Relaxed structures from a DFT study of the Al vacancy on Al-terminated D022 Al3V(101)

They can include metastable forms and reference structures, such as a clean host or a free molecule. Learned potentials proposed many of the starting structures, and made any amorphous part.

A slab (Al71V16), relaxed in r2SCAN with the first 32 atoms held:
87
Lattice="7.4895 -9.052 0 7.4895 9.052 0 0 0 24" pbc="T T F"
Al 7.489 -8.604 6.5
Al 5.617 -4.078 6.5
Al 9.362 -4.078 6.5
Al 3.745 0.448 6.5
Al 7.49 0.448 6.5
Al 11.234 0.448 6.5
Al 5.617 4.974 6.5
Al 9.362 4.974 6.5
Al 5.617 -6.728 7.352
Al 9.362 -6.728 7.352
Al 3.745 -2.202 7.352
Al 7.489 -2.202 7.352
Al 11.234 -2.202 7.352
Al 5.617 2.324 7.352
Al 9.362 2.324 7.352
Al 7.49 6.85 7.352
Al 7.49 -4.853 8.205
Al 1.872 -0.326 8.205
Al 5.617 -0.327 8.205
Al 9.362 -0.327 8.205
Al 13.107 -0.327 8.205
Al 3.745 4.199 8.205
Al 7.489 4.199 8.205
Al 11.234 4.199 8.205
V 7.49 -7.503 9.057
V 5.617 -2.977 9.057
V 9.362 -2.977 9.057
V 3.745 1.549 9.057
V 7.49 1.549 9.057
V 11.234 1.549 9.057
V 5.617 6.075 9.057
V 9.362 6.075 9.057
Al 5.636 -5.627 9.908
Al 9.356 -5.631 9.903
Al 3.745 -1.102 9.894
Al 7.49 -1.1 9.9
Al 11.234 -1.1 9.895
Al 5.623 3.421 9.903
Al 9.343 3.425 9.908
Al 7.489 7.952 9.9
Al 3.745 -3.75 10.761
Al 7.494 -3.753 10.768
Al 11.234 -3.744 10.759
Al 1.872 0.778 10.774
Al 5.618 0.778 10.774
Al 9.36 0.786 10.76
Al 13.109 0.787 10.76
Al 7.485 5.299 10.768
Al 1.875 -1.866 11.634
Al 5.614 -1.866 11.634
Al 9.358 -1.852 11.637
Al 13.11 -1.852 11.637
Al 3.745 2.658 11.639
Al 11.234 2.683 11.623
Al 7.522 -6.395 11.713
Al 7.457 2.657 11.713
V 3.745 0.002 12.443
V 11.234 0.012 12.432
V 5.62 -4.507 12.478
V 9.37 -4.522 12.459
V 7.508 -0.003 12.471
V 14.961 -0.003 12.471
V 5.608 4.53 12.459
V 9.359 4.545 12.478
Al 3.744 -2.656 13.329
Al 7.512 -2.664 13.311
Al 11.234 -2.597 13.289
Al 9.42 1.896 13.29
Al 13.048 1.896 13.29
Al 7.467 6.388 13.311
Al 1.986 1.831 13.388
Al 5.503 1.831 13.389
Al 1.864 -0.856 14.238
Al 5.625 -0.856 14.238
Al 3.745 3.928 14.203
Al 7.514 -5.296 14.348
Al 9.404 -0.764 14.324
Al 13.064 -0.764 14.324
Al 7.464 3.756 14.348
Al 11.234 3.769 14.357
Al 7.406 -7.906 14.939
Al 7.573 1.146 14.94
Al 5.652 -3.425 15.053
Al 9.389 -3.373 15.051
Al 11.234 1.137 15.057
Al 9.326 5.628 15.054
Al 5.59 5.679 15.051

A slab (Al71V16), relaxed in r2SCAN with the first 32 atoms held:
87
Lattice="7.4895 -9.052 0 7.4895 9.052 0 0 0 24" pbc="T T F"
Al 7.489 -8.604 6.5
Al 5.617 -4.078 6.5
Al 9.362 -4.078 6.5
Al 3.745 0.448 6.5
Al 7.49 0.448 6.5
Al 11.234 0.448 6.5
Al 5.617 4.974 6.5
Al 9.362 4.974 6.5
Al 5.617 -6.728 7.352
Al 9.362 -6.728 7.352
Al 3.745 -2.202 7.352
Al 7.489 -2.202 7.352
Al 11.234 -2.202 7.352
Al 5.617 2.324 7.352
Al 9.362 2.324 7.352
Al 7.49 6.85 7.352
Al 7.49 -4.853 8.205
Al 1.872 -0.326 8.205
Al 5.617 -0.327 8.205
Al 9.362 -0.327 8.205
Al 13.107 -0.327 8.205
Al 3.745 4.199 8.205
Al 7.489 4.199 8.205
Al 11.234 4.199 8.205
V 7.49 -7.503 9.057
V 5.617 -2.977 9.057
V 9.362 -2.977 9.057
V 3.745 1.549 9.057
V 7.49 1.549 9.057
V 11.234 1.549 9.057
V 5.617 6.075 9.057
V 9.362 6.075 9.057
Al 5.617 -5.636 9.919
Al 9.375 -5.63 9.912
Al 3.735 -1.102 9.889
Al 7.499 -1.102 9.889
Al 11.233 -1.096 9.899
Al 5.617 3.431 9.903
Al 9.348 3.421 9.912
Al 7.49 7.956 9.899
Al 3.738 -3.765 10.755
Al 7.496 -3.764 10.755
Al 11.232 -3.743 10.771
Al 1.878 0.789 10.764
Al 5.617 0.786 10.758
Al 9.356 0.789 10.764
Al 13.107 0.785 10.755
Al 7.491 5.309 10.771
Al 1.873 -1.851 11.635
Al 5.617 -1.86 11.58
Al 9.361 -1.851 11.636
Al 13.107 -1.849 11.635
Al 7.537 -6.385 11.688
Al 3.788 2.651 11.684
Al 7.446 2.651 11.684
Al 11.186 2.667 11.687
V 7.48 -9.041 12.44
V 3.754 0.002 12.411
V 7.48 0.002 12.412
V 11.244 0.011 12.439
V 5.617 4.562 12.434
V 5.617 -4.506 12.47
V 9.362 -4.511 12.505
V 9.362 4.541 12.504
Al 3.766 -2.655 13.278
Al 7.468 -2.654 13.279
Al 11.252 -2.601 13.321
Al 13.106 1.904 13.25
Al 7.472 6.451 13.321
Al 1.964 1.823 13.372
Al 9.27 1.823 13.373
Al 5.617 1.822 13.479
Al 5.616 -0.903 14.169
Al 1.912 -0.773 14.223
Al 9.325 -0.772 14.224
Al 3.724 3.874 14.229
Al 7.51 3.874 14.23
Al 13.106 -0.769 14.312
Al 7.496 -5.294 14.36
Al 11.227 3.757 14.36
Al 7.399 -7.91 14.963
Al 9.315 -3.324 15.019
Al 11.324 1.141 14.965
Al 9.41 5.728 15.02
Al 5.616 -3.441 15.069
Al 5.617 5.697 15.073
Al 5.617 3.163 15.813

A slab (Al71V16), relaxed in r2SCAN with the first 32 atoms held:
87
Lattice="7.4895 -9.052 0 7.4895 9.052 0 0 0 24" pbc="T T F"
Al 7.489 -8.604 6.5
Al 5.617 -4.078 6.5
Al 9.362 -4.078 6.5
Al 3.745 0.448 6.5
Al 7.49 0.448 6.5
Al 11.234 0.448 6.5
Al 5.617 4.974 6.5
Al 9.362 4.974 6.5
Al 5.617 -6.728 7.352
Al 9.362 -6.728 7.352
Al 3.745 -2.202 7.352
Al 7.489 -2.202 7.352
Al 11.234 -2.202 7.352
Al 5.617 2.324 7.352
Al 9.362 2.324 7.352
Al 7.49 6.85 7.352
Al 7.49 -4.853 8.205
Al 1.872 -0.326 8.205
Al 5.617 -0.327 8.205
Al 9.362 -0.327 8.205
Al 13.107 -0.327 8.205
Al 3.745 4.199 8.205
Al 7.489 4.199 8.205
Al 11.234 4.199 8.205
V 7.49 -7.503 9.057
V 5.617 -2.977 9.057
V 9.362 -2.977 9.057
V 3.745 1.549 9.057
V 7.49 1.549 9.057
V 11.234 1.549 9.057
V 5.617 6.075 9.057
V 9.362 6.075 9.057
Al 5.639 -5.634 9.902
Al 9.354 -5.631 9.903
Al 3.748 -1.104 9.898
Al 7.471 -1.102 9.902
Al 11.251 -1.105 9.908
Al 5.61 3.427 9.895
Al 9.35 3.424 9.884
Al 7.488 7.953 9.909
Al 3.752 -3.748 10.75
Al 9.365 0.776 10.74
Al 7.479 -3.742 10.769
Al 11.227 -3.737 10.76
Al 1.876 0.777 10.792
Al 5.609 0.776 10.774
Al 13.12 0.771 10.773
Al 7.481 5.307 10.761
Al 1.872 -1.864 11.642
Al 9.335 -1.839 11.622
Al 3.746 2.664 11.638
Al 7.472 2.661 11.634
Al 11.229 2.675 11.594
Al 7.515 -6.387 11.703
Al 5.588 -1.867 11.68
Al 13.148 -1.862 11.707
V 7.521 0.03 12.439
V 9.354 4.526 12.389
V 5.62 -4.512 12.47
V 9.345 -4.504 12.454
V 3.764 0.016 12.497
V 11.225 0.027 12.453
V 5.596 4.532 12.454
V 7.497 9.041 12.53
Al 3.626 -2.74 13.334
Al 7.506 -2.64 13.33
Al 11.177 -2.574 13.264
Al 9.379 1.876 13.27
Al 13.06 1.888 13.287
Al 1.965 1.885 13.381
Al 5.561 1.884 13.357
Al 7.595 6.337 13.393
Al 7.537 3.707 14.205
Al 11.177 3.698 14.218
Al 3.71 3.928 14.179
Al 1.865 -0.675 14.297
Al 5.785 -0.671 14.264
Al 7.513 -5.259 14.369
Al 9.368 -0.731 14.352
Al 13.063 -0.743 14.36
Al 7.388 -7.846 14.99
Al 5.574 -3.416 15
Al 5.5 5.701 14.964
Al 9.4 -3.354 15.072
Al 11.227 1.141 15.076
Al 7.587 1.195 15.059
Al 3.823 -1.528 15.733
